Relaxed structures from a DFT study of gaseous LaCl2I; name: dichloroiodolanthanum

They can include metastable forms and fragments. An ion may have rearranged or come apart. Learned potentials proposed many of the starting structures.

The neutral form of LaCl2I (2 Cl, 1 I and 1 La atoms, singlet), relaxed in ωB97X-D3(BJ):
4
pbc="F F F"
La 0.112 -0.067 -0.068
Cl 0.634 1.474 -2.083
Cl 1.829 -0.262 1.859
I -2.575 -1.146 0.293

The cation of LaCl2I (2 Cl, 1 I and 1 La atoms, charge +1, doublet), relaxed in ωB97X-D3(BJ):
4
pbc="F F F"
La 0.995 -0.063 -0.508
Cl -0.853 1.751 -0.486
Cl 1.702 -0.645 1.818
I -1.844 -1.043 -0.823

The anion of LaCl2I (2 Cl, 1 I and 1 La atoms, charge -1, doublet), relaxed in ωB97X-D3(BJ):
4
pbc="F F F"
La -0.061 -0.07 0.067
Cl -2.626 -0.08 -0.69
Cl 0.552 0.658 2.564
I 2.135 -0.508 -1.941

The neutral form of LaClI (1 Cl, 1 I and 1 La atoms, doublet), relaxed in ωB97X-D3(BJ):
3
pbc="F F F"
La -0.863 -0.031 -0.381
Cl -0.635 1.323 1.785
I 1.498 -1.292 -1.404

The cation of LaClI (1 Cl, 1 I and 1 La atoms, charge +1, singlet), relaxed in ωB97X-D3(BJ):
3
pbc="F F F"
La -0.951 -0.058 -0.415
Cl -0.511 1.227 1.666
I 1.462 -1.169 -1.251

The anion of LaClI (1 Cl, 1 I and 1 La atoms, charge -1, singlet), relaxed in ωB97X-D3(BJ):
3
pbc="F F F"
La -0.665 0.002 -0.292
Cl -0.865 1.436 1.918
I 1.53 -1.438 -1.626
